Relaxed structures from a DFT study of atomic F adsorbed on bare monoclinic WO3(001)

They can include metastable forms and reference structures, such as a clean host or a free molecule. Learned potentials proposed many of the starting structures, and made any amorphous part.

A slab (1 F, 96 O and 32 W atoms, net moment 1 μB), relaxed in r2SCAN+rVV10 with the first 64 atoms held:
129
Lattice="10.4162 0 0 -0.0416 10.4161 0 0 0 33" pbc="T T F"
O 4.424 1.112 5
O 9.318 1.441 5.007
O 9.612 6.32 5
O 4.089 6.649 5.007
W 4.149 1.048 6.661
W 9.277 1.123 6.662
O 8.126 4.812 6.746
O 2.88 4.854 6.699
W 4.048 6.331 6.662
W 9.336 6.256 6.661
O 2.897 10.02 6.746
O 8.067 10.062 6.699
O 2.665 2.281 6.782
O 5.561 5.127 6.781
O 7.852 7.489 6.782
O 0.332 10.335 6.781
O 7.856 2.3 7.171
O 0.109 2.528 7.24
O 5.28 2.561 7.194
O 0.368 5.108 7.168
O 2.628 7.508 7.171
O 5.297 7.737 7.24
O 0.051 7.769 7.194
O 5.555 10.316 7.168
W 1.564 3.659 7.407
W 6.673 3.763 7.408
W 6.751 8.867 7.407
W 1.444 8.971 7.408
O 9.296 0.739 8.964
O 3.805 1.02 8.976
O 4.067 5.947 8.964
O 8.992 6.228 8.976
O 1.916 3.687 9.095
O 6.723 4.072 9.104
O 7.103 8.895 9.095
O 1.494 9.28 9.104
W 4.215 0.994 10.665
W 9.344 1.102 10.664
O 0.459 2.131 10.727
O 5.624 2.179 10.667
O 8.207 2.538 10.728
O 0.05 4.708 10.725
W 9.402 6.202 10.665
W 4.115 6.31 10.664
O 5.646 7.339 10.727
O 0.395 7.387 10.667
O 2.978 7.746 10.728
O 5.237 9.916 10.725
O 3.039 2.491 11.233
O 5.211 4.751 11.222
O 2.626 5.152 11.223
O 8.226 7.699 11.233
O -0.018 9.959 11.222
O 7.813 10.36 11.223
W 1.601 3.622 11.293
W 6.707 3.693 11.293
O 7.883 5.107 11.284
W 6.788 8.83 11.293
W 1.478 8.902 11.293
O 2.654 10.315 11.284
O 4.554 1.029 12.857
O 9.432 1.367 12.868
O 9.741 6.237 12.857
O 4.203 6.575 12.868
O 6.743 3.241 12.974
O 1.19 3.583 12.985
O 1.516 8.448 12.973
O 6.382 8.791 12.986
W 9.467 0.905 14.542
W 4.148 0.983 14.541
O 3.062 4.711 14.524
W 4.236 6.112 14.542
O 8.236 9.929 14.533
O 2.712 2.116 14.566
O 8.318 4.669 14.619
O 5.742 5.071 14.598
W 9.344 6.191 14.577
O 7.924 7.346 14.626
O 3.1 9.866 14.573
O 0.509 10.277 14.59
O 7.976 2.079 15.135
O 5.291 2.479 15.114
O 0.495 5.101 15.125
O 2.759 7.285 15.139
O 0.094 7.692 15.134
O 5.657 10.322 15.118
O 0.137 2.416 15.204
W 6.823 3.501 15.169
W 1.543 3.599 15.162
O 5.332 7.627 15.196
W 1.612 8.718 15.166
W 6.722 8.823 15.177
O 9.448 0.442 16.716
O 3.765 0.931 16.726
O 4.235 5.675 16.721
O 2.046 3.548 16.828
O 9.071 6.145 16.766
O 1.699 9.175 16.843
O 6.83 3.877 16.866
O 7.131 8.849 16.866
W 9.479 0.846 18.389
W 4.126 0.98 18.41
O 0.32 4.803 18.385
W 4.255 6.055 18.399
O 0.317 7.534 18.36
O 0.344 2.16 18.53
W 9.404 6.215 18.515
O 5.48 2.225 18.581
O 8.163 2.177 18.571
O 2.954 7.411 18.582
O 5.506 7.401 18.582
O 5.431 10.078 18.635
O 8.15 4.816 19.019
O 8.082 7.47 18.978
O 2.93 2.221 19.097
W 6.882 3.497 19.14
W 1.542 3.614 19.101
O 5.482 4.837 19.1
O 2.921 4.914 19.127
W 1.626 8.688 19.121
O 0.258 10.058 19.104
W 6.758 8.803 19.164
O 2.948 10.064 19.154
O 8.1 10.131 19.155
F 9.889 6.182 20.365
O 1.123 3.596 20.731
O 6.873 3.148 20.792
O 1.55 8.282 20.752
O 6.425 8.721 20.815

A slab (96 O and 32 W atoms), relaxed in r2SCAN+rVV10 with the first 64 atoms held:
128
Lattice="10.4162 0 0 -0.0416 10.4161 0 0 0 33" pbc="T T F"
O 4.424 1.112 5
O 9.318 1.441 5.007
O 9.612 6.32 5
O 4.089 6.649 5.007
W 4.149 1.048 6.661
W 9.277 1.123 6.662
O 8.126 4.812 6.746
O 2.88 4.854 6.699
W 4.048 6.331 6.662
W 9.336 6.256 6.661
O 2.897 10.02 6.746
O 8.067 10.062 6.699
O 2.665 2.281 6.782
O 5.561 5.127 6.781
O 7.852 7.489 6.782
O 0.332 10.335 6.781
O 7.856 2.3 7.171
O 0.109 2.528 7.24
O 5.28 2.561 7.194
O 0.368 5.108 7.168
O 2.628 7.508 7.171
O 5.297 7.737 7.24
O 0.051 7.769 7.194
O 5.555 10.316 7.168
W 1.564 3.659 7.407
W 6.673 3.763 7.408
W 6.751 8.867 7.407
W 1.444 8.971 7.408
O 9.296 0.739 8.964
O 3.805 1.02 8.976
O 4.067 5.947 8.964
O 8.992 6.228 8.976
O 1.916 3.687 9.095
O 6.723 4.072 9.104
O 7.103 8.895 9.095
O 1.494 9.28 9.104
W 4.215 0.994 10.665
W 9.344 1.102 10.664
O 0.459 2.131 10.727
O 5.624 2.179 10.667
O 8.207 2.538 10.728
O 0.05 4.708 10.725
W 9.402 6.202 10.665
W 4.115 6.31 10.664
O 5.646 7.339 10.727
O 0.395 7.387 10.667
O 2.978 7.746 10.728
O 5.237 9.916 10.725
O 3.039 2.491 11.233
O 5.211 4.751 11.222
O 2.626 5.152 11.223
O 8.226 7.699 11.233
O -0.018 9.959 11.222
O 7.813 10.36 11.223
W 1.601 3.622 11.293
W 6.707 3.693 11.293
O 7.883 5.107 11.284
W 6.788 8.83 11.293
W 1.478 8.902 11.293
O 2.654 10.315 11.284
O 4.554 1.029 12.857
O 9.432 1.367 12.868
O 9.741 6.237 12.857
O 4.203 6.575 12.868
O 6.738 3.255 12.978
O 1.204 3.59 12.988
O 1.509 8.464 12.977
O 6.391 8.798 12.988
W 9.463 0.924 14.551
W 4.155 0.989 14.551
O 2.725 2.135 14.617
O 3.065 4.722 14.558
O 8.321 4.675 14.616
O 5.741 5.087 14.627
W 4.234 6.132 14.551
W 9.342 6.197 14.551
O 7.913 7.343 14.617
O 3.092 9.883 14.616
O 8.253 9.93 14.558
O 0.513 10.295 14.627
O 7.97 2.089 15.114
O 5.297 2.493 15.125
O 0.488 5.128 15.114
O 2.741 7.297 15.113
O 0.068 7.701 15.125
O 5.676 10.336 15.114
O 0.134 2.445 15.183
W 6.821 3.516 15.183
W 1.54 3.622 15.181
O 5.321 7.653 15.183
W 1.592 8.724 15.182
W 6.728 8.83 15.181
O 9.449 0.551 16.738
O 3.847 0.926 16.746
O 4.22 5.759 16.738
O 9.034 6.134 16.747
O 1.952 3.606 16.871
O 6.88 3.882 16.882
O 7.14 8.814 16.871
O 1.652 9.09 16.882
W 9.506 0.86 18.434
W 4.197 0.958 18.435
W 4.277 6.068 18.435
W 9.384 6.166 18.436
O 0.476 2.063 18.649
O 5.646 2.093 18.609
O 0.417 7.301 18.608
O 5.664 7.271 18.65
O 8.316 2.32 18.679
O 0.161 4.72 18.681
O 3.087 7.528 18.679
O 5.349 9.928 18.68
O 3.093 2.337 19.061
O 5.383 4.704 19.064
O 2.821 5.02 19.105
O 8.28 7.545 19.061
O 0.154 9.912 19.063
O 8.008 10.228 19.106
W 6.899 3.498 19.183
W 1.617 3.574 19.184
O 8.066 4.976 19.151
W 1.67 8.707 19.182
W 6.805 8.782 19.184
O 2.838 10.184 19.151
O 6.853 3.183 20.838
O 1.34 3.506 20.845
O 1.625 8.392 20.838
O 6.527 8.714 20.845
